Relaxed structures from a DFT study of TaI5 adsorbed on hydroxylated α-Al2O3(0001), with 15.3 bridging OH per nm²

They can include metastable forms and reference structures, such as a clean host or a free molecule. Learned potentials proposed many of the starting structures, and made any amorphous part.

The free adsorbate (5 I and 1 Ta atoms), relaxed in r2SCAN+rVV10:
6
pbc="F F F"
Ta 0 0 0
I -0.836 1.215 -2.197
I 0.003 2.369 1.308
I -1.754 -0.955 1.735
I 2.592 -0.26 0.462
I -0.005 -2.369 -1.308

A slab (49 Al, 21 H, 5 I, 84 O and 1 Ta atoms), relaxed in r2SCAN+rVV10 with the first 35 atoms held:
160
Lattice="12.5758 0 0 -6.2879 10.891 0 0 0 28" pbc="T T F"
Al 0.001 0 5
Al 8.085 1.556 5
Al 3.594 3.112 5
Al -0.897 4.668 5
Al 7.187 6.224 5
Al 2.696 7.78 5
Al -1.796 9.335 5
O 11.002 0.59 5.137
O 1.299 1.069 5.137
O 3.871 1.453 5.137
O 6.511 2.146 5.137
O 9.383 2.625 5.137
O -0.621 3.009 5.137
O 2.019 3.702 5.137
O 4.892 4.181 5.137
O 7.464 4.565 5.137
O -2.472 5.258 5.137
O 0.401 5.737 5.137
O 2.972 6.121 5.137
O 5.612 6.814 5.137
O -4.091 7.293 5.137
O -1.519 7.677 5.137
O 1.121 8.369 5.137
O 3.994 8.848 5.137
O 6.565 9.233 5.137
O -3.37 9.925 5.137
O -0.498 10.404 5.137
O 2.074 10.789 5.137
Al 5.391 1.038 6.002
Al 0.899 2.594 6.002
Al 8.984 4.149 6.002
Al 4.492 5.705 6.002
Al 0.001 7.261 6.002
Al -4.49 8.817 6.002
Al 3.594 10.373 6.002
Al 2.696 0.519 6.281
Al 10.78 2.075 6.281
Al 6.289 3.631 6.281
Al 1.797 5.187 6.281
Al -2.694 6.743 6.281
Al 5.39 8.299 6.282
Al 0.899 9.854 6.281
O 4.276 0.066 7.28
O 6.789 0.56 7.278
O 9.598 0.933 7.28
O -0.217 1.621 7.281
O 2.297 2.115 7.279
O 5.106 2.489 7.278
O 7.868 3.178 7.28
O 10.382 3.671 7.277
O 0.615 4.045 7.279
O 3.377 4.733 7.281
O 5.89 5.227 7.279
O 8.699 5.601 7.279
O -1.114 6.289 7.28
O 1.4 6.783 7.279
O 4.208 7.156 7.28
O 6.97 7.845 7.28
O -3.092 8.338 7.277
O -0.283 8.712 7.279
O 2.479 9.401 7.281
O 4.992 9.895 7.279
O -4.774 10.269 7.279
Al -0.897 4.667 8.149
Al 0.002 -0.001 8.151
Al 8.086 1.556 8.15
Al 3.594 3.11 8.152
Al 7.188 6.222 8.151
Al 2.696 7.779 8.152
Al -1.795 9.334 8.15
Al 5.388 1.038 8.611
Al 0.895 2.595 8.612
Al 8.98 4.151 8.611
Al 4.489 5.706 8.612
Al -0.002 7.262 8.612
Al -4.493 8.818 8.611
Al 3.591 10.374 8.613
O 8.36 0.121 9.465
O 11.184 0.48 9.476
O 1.108 0.967 9.467
O 3.869 1.677 9.461
O 6.693 2.035 9.467
O 9.195 2.52 9.463
O -0.623 3.229 9.466
O 2.203 3.59 9.47
O 4.705 4.076 9.467
O 7.462 4.789 9.464
O -2.288 5.148 9.463
O 0.215 5.631 9.465
O 2.971 6.344 9.466
O 5.796 6.701 9.469
O 8.299 7.188 9.467
O -1.52 7.9 9.465
O 1.304 8.257 9.47
O 3.807 8.744 9.466
O 6.562 9.456 9.459
O -3.184 9.813 9.464
O -0.683 10.3 9.466
Al 2.698 0.518 10.382
Al 10.776 2.074 10.393
Al 6.288 3.63 10.388
Al 1.798 5.184 10.39
Al -2.693 6.741 10.387
Al 5.392 8.296 10.385
Al 0.898 9.852 10.388
Al 12.557 0.019 10.723
Al 8.059 1.577 10.718
Al 3.571 3.131 10.724
Al -0.919 4.689 10.717
Al 7.165 6.243 10.723
Al 2.675 7.798 10.723
Al -1.818 9.355 10.722
O -4.759 10.432 11.547
O 6.938 0.444 11.612
O 9.597 1.108 11.575
O 2.446 1.996 11.603
O 5.113 2.654 11.568
O 7.662 3.098 11.628
O -2.05 3.558 11.589
H 8.415 3.713 11.646
O 0.618 4.213 11.568
O 3.17 4.651 11.634
O 6.039 5.111 11.611
O 8.706 5.767 11.57
O -1.322 6.207 11.629
O 1.549 6.667 11.613
O 4.215 7.326 11.573
O 6.766 7.765 11.627
O -2.942 8.223 11.613
H 7.52 8.379 11.647
O -0.278 8.88 11.572
O 2.273 9.322 11.626
O 5.15 9.774 11.608
H 3.024 9.94 11.642
O -2.219 10.876 11.627
H 4.822 0.6 11.652
O -0.427 1.53 11.659
H 0.325 2.149 11.679
H 3.923 5.265 11.658
H -0.569 6.822 11.655
H 7.336 0.172 12.442
H 2.83 1.701 12.433
H -1.696 3.306 12.445
H 6.433 4.826 12.438
H 1.945 6.378 12.439
H -2.537 7.935 12.435
H 5.553 9.479 12.43
H 9.719 1.419 12.473
H 5.279 2.905 12.476
H 0.764 4.482 12.476
H 8.873 6.032 12.473
H 4.381 7.596 12.477
H -0.121 9.158 12.474
H -4.575 10.645 12.462
I 3.564 10.202 14.767
I 1.226 2.675 14.905
I -5.317 9.838 15.036
I 10.084 3.009 15.103
Ta 11.821 0.973 15.519
I 11.791 0.906 18.115

A slab (49 Al, 21 H, 5 I, 84 O and 1 Ta atoms), relaxed in r2SCAN+rVV10 with the first 35 atoms held:
160
Lattice="12.5758 0 0 -6.2879 10.891 0 0 0 28" pbc="T T F"
Al 0.001 0 5
Al 8.085 1.556 5
Al 3.594 3.112 5
Al -0.897 4.668 5
Al 7.187 6.224 5
Al 2.696 7.78 5
Al -1.796 9.335 5
O 11.002 0.59 5.137
O 1.299 1.069 5.137
O 3.871 1.453 5.137
O 6.511 2.146 5.137
O 9.383 2.625 5.137
O -0.621 3.009 5.137
O 2.019 3.702 5.137
O 4.892 4.181 5.137
O 7.464 4.565 5.137
O -2.472 5.258 5.137
O 0.401 5.737 5.137
O 2.972 6.121 5.137
O 5.612 6.814 5.137
O -4.091 7.293 5.137
O -1.519 7.677 5.137
O 1.121 8.369 5.137
O 3.994 8.848 5.137
O 6.565 9.233 5.137
O -3.37 9.925 5.137
O -0.498 10.404 5.137
O 2.074 10.789 5.137
Al 5.391 1.038 6.002
Al 0.899 2.594 6.002
Al 8.984 4.149 6.002
Al 4.492 5.705 6.002
Al 0.001 7.261 6.002
Al -4.49 8.817 6.002
Al 3.594 10.373 6.002
Al 2.693 0.516 6.273
Al 10.779 2.075 6.283
Al 6.295 3.634 6.28
Al 1.795 5.194 6.282
Al -2.694 6.739 6.279
Al 5.387 8.3 6.283
Al 0.904 9.852 6.283
O 4.272 0.071 7.295
O 6.788 0.561 7.278
O 9.599 0.932 7.278
O -0.213 1.625 7.277
O 2.303 2.121 7.277
O 5.1 2.483 7.282
O 7.867 3.177 7.276
O 10.383 3.674 7.274
O 0.623 4.046 7.291
O 3.369 4.737 7.278
O 5.889 5.23 7.272
O 8.697 5.6 7.273
O -1.11 6.289 7.282
O 1.402 6.782 7.285
O 4.203 7.155 7.287
O 6.971 7.845 7.279
O -3.088 8.332 7.264
O -0.277 8.71 7.275
O 2.479 9.4 7.283
O 4.995 9.892 7.277
O -4.774 10.271 7.279
Al 3.591 3.127 8.107
Al -1.781 9.312 8.138
Al 12.567 -0.001 8.156
Al 8.094 1.557 8.158
Al -0.903 4.671 8.162
Al 7.187 6.215 8.154
Al 2.692 7.785 8.178
Al 5.417 1.03 8.604
Al 0.881 2.618 8.611
Al 8.985 4.152 8.611
Al 4.493 5.74 8.619
Al 0.014 7.251 8.628
Al -4.514 8.789 8.592
Al 3.591 10.371 8.629
O 1.131 0.996 9.443
O 4.738 4.086 9.424
O -3.173 9.763 9.419
O 8.352 0.122 9.465
O 11.197 0.487 9.464
O 3.835 1.694 9.497
O 6.69 2.048 9.454
O 9.19 2.52 9.458
O -0.638 3.237 9.455
O 2.218 3.57 9.524
O 7.469 4.795 9.459
O -2.291 5.155 9.461
O 0.215 5.623 9.483
O 2.965 6.313 9.491
O 5.811 6.718 9.463
O 8.312 7.183 9.452
O -1.509 7.898 9.471
O 1.312 8.247 9.482
O 3.817 8.743 9.47
O 6.59 9.483 9.474
O -0.687 10.292 9.463
Al 2.705 0.418 10.182
Al 10.758 2.082 10.396
Al 6.338 3.646 10.402
Al -2.692 6.75 10.4
Al 5.411 8.326 10.436
Al 0.923 9.838 10.428
Al 1.765 5.178 10.456
Al 3.701 3.219 10.626
Al 8.059 1.569 10.735
Al -0.949 4.692 10.737
Al 7.183 6.257 10.725
Al -1.79 9.347 10.72
Al -0.015 0.067 10.754
Al 2.722 7.776 10.764
O 4.072 0.091 11.516
H 4.89 0.63 11.475
O 5.115 2.664 11.543
O -4.687 10.75 11.531
O 6.895 0.456 11.551
O 9.595 1.097 11.557
O -0.463 1.583 11.611
O 7.659 3.099 11.616
O 10.481 3.574 11.596
O 0.574 4.179 11.574
O 3.098 4.508 11.642
O 6.011 5.146 11.565
O 8.716 5.79 11.562
O -1.336 6.227 11.623
O 1.567 6.65 11.624
O 4.264 7.392 11.614
O 6.812 7.783 11.608
O -2.975 8.286 11.591
O -0.29 8.905 11.607
O 2.276 9.303 11.622
O 5.186 9.806 11.61
H 0.208 2.273 11.717
H 8.424 3.695 11.679
H 4.543 6.47 11.712
H -0.585 6.84 11.674
H 7.607 8.335 11.653
H 3.008 9.933 11.705
H 6.939 0.36 12.508
H 9.779 1.261 12.483
H 5.219 2.858 12.483
H -1.779 3.326 12.47
H 0.707 4.293 12.524
H 6.186 4.921 12.485
H 8.882 5.954 12.49
H -2.696 8.058 12.482
H -0.144 9.165 12.521
H 5.395 9.497 12.496
H -4.518 10.6 12.471
H 3.451 1.008 12.623
H 3.352 4.659 12.563
H 1.76 6.51 12.554
O 3.028 1.759 13.146
I 5.46 0.462 14.921
I 4.54 4.298 14.852
Ta 3.019 1.901 15.015
I 0.743 3.474 15.019
I -4.749 10.436 15.052
I 3.196 1.856 17.722

A slab (49 Al, 21 H and 84 O atoms), relaxed in r2SCAN+rVV10 with the first 35 atoms held:
154
Lattice="12.5758 0 0 -6.2879 10.891 0 0 0 24" pbc="T T F"
Al 0.001 0 5
Al 8.085 1.556 5
Al 3.594 3.112 5
Al -0.897 4.668 5
Al 7.187 6.224 5
Al 2.696 7.78 5
Al -1.796 9.335 5
O 11.002 0.59 5.137
O 1.299 1.069 5.137
O 3.871 1.453 5.137
O 6.511 2.146 5.137
O 9.383 2.625 5.137
O -0.621 3.009 5.137
O 2.019 3.702 5.137
O 4.892 4.181 5.137
O 7.464 4.565 5.137
O -2.472 5.258 5.137
O 0.401 5.737 5.137
O 2.972 6.121 5.137
O 5.612 6.814 5.137
O -4.091 7.293 5.137
O -1.519 7.677 5.137
O 1.121 8.369 5.137
O 3.994 8.848 5.137
O 6.565 9.233 5.137
O -3.37 9.925 5.137
O -0.498 10.404 5.137
O 2.074 10.789 5.137
Al 5.391 1.038 6.002
Al 0.899 2.594 6.002
Al 8.984 4.149 6.002
Al 4.492 5.705 6.002
Al 0.001 7.261 6.002
Al -4.49 8.817 6.002
Al 3.594 10.373 6.002
Al 2.696 0.519 6.281
Al 10.78 2.075 6.281
Al 6.289 3.631 6.281
Al 1.797 5.187 6.281
Al -2.694 6.743 6.281
Al 5.39 8.299 6.281
Al 0.899 9.854 6.281
O 4.275 0.065 7.281
O 6.789 0.559 7.278
O 9.598 0.933 7.279
O -0.216 1.621 7.281
O 2.297 2.115 7.278
O 5.106 2.489 7.279
O 7.869 3.177 7.281
O 10.382 3.671 7.278
O 0.615 4.045 7.279
O 3.377 4.733 7.281
O 5.891 5.227 7.278
O 8.699 5.6 7.279
O -1.114 6.289 7.281
O 1.399 6.782 7.278
O 4.208 7.156 7.279
O 6.97 7.845 7.281
O -3.092 8.338 7.278
O -0.283 8.712 7.279
O 2.479 9.4 7.28
O 4.992 9.894 7.278
O -4.775 10.268 7.279
Al 8.086 1.554 8.151
Al 3.594 3.11 8.151
Al -0.897 4.666 8.151
Al 7.187 6.222 8.151
Al 2.696 7.778 8.151
Al -1.795 9.334 8.151
Al -6.286 10.889 8.151
Al 5.387 1.038 8.611
Al 0.896 2.594 8.612
Al 8.98 4.15 8.612
Al 4.489 5.706 8.612
Al -0.002 7.262 8.612
Al -4.494 8.817 8.612
Al 3.591 10.373 8.611
O 8.36 0.121 9.463
O 11.186 0.478 9.468
O 1.112 0.964 9.466
O 3.869 1.677 9.463
O 6.695 2.033 9.467
O 9.197 2.52 9.466
O -0.623 3.233 9.463
O 2.203 3.59 9.468
O 4.705 4.076 9.466
O 7.461 4.788 9.463
O -2.289 5.145 9.468
O 0.214 5.632 9.466
O 2.97 6.344 9.464
O 5.796 6.701 9.468
O 8.298 7.187 9.466
O -1.521 7.9 9.464
O 1.304 8.257 9.468
O 3.807 8.744 9.466
O 6.563 9.456 9.463
O -3.187 9.813 9.468
O -0.684 10.3 9.466
Al 2.696 0.518 10.386
Al 10.781 2.073 10.387
Al 6.289 3.629 10.386
Al 1.798 5.185 10.387
Al -2.694 6.741 10.387
Al 5.391 8.297 10.387
Al 0.899 9.853 10.386
Al 12.554 0.02 10.722
Al 8.063 1.576 10.722
Al 3.571 3.132 10.723
Al -0.92 4.688 10.723
Al 7.164 6.243 10.723
Al 2.672 7.8 10.722
Al -1.819 9.355 10.722
O 6.938 0.443 11.611
H 4.823 0.601 11.649
O 9.604 1.098 11.567
O -0.423 1.542 11.628
O 2.447 1.999 11.61
H 0.33 2.157 11.649
O 5.114 2.653 11.566
O 7.662 3.097 11.628
O -2.045 3.555 11.61
H 8.414 3.713 11.65
O 0.621 4.21 11.567
O 3.17 4.653 11.629
O 6.038 5.11 11.609
O 8.705 5.766 11.568
O -1.321 6.209 11.629
O 1.548 6.666 11.61
O 4.213 7.323 11.568
O 6.763 7.765 11.628
O -2.943 8.222 11.61
H 7.516 8.379 11.649
O -0.277 8.879 11.568
O 2.272 9.321 11.628
O 5.141 9.778 11.61
H 3.025 9.936 11.649
O -4.769 10.434 11.567
O -2.219 10.877 11.628
H 3.924 5.267 11.65
H -0.568 6.824 11.65
H 7.337 0.156 12.435
H 2.845 1.712 12.435
H -1.649 3.269 12.436
H 6.43 4.825 12.438
H 1.944 6.38 12.436
H -2.547 7.936 12.436
H 5.538 9.492 12.436
H 9.773 1.357 12.473
H 5.287 2.905 12.473
H 0.79 4.468 12.473
H 8.873 6.024 12.473
H 4.38 7.583 12.473
H -0.111 9.139 12.473
H -4.601 10.693 12.473
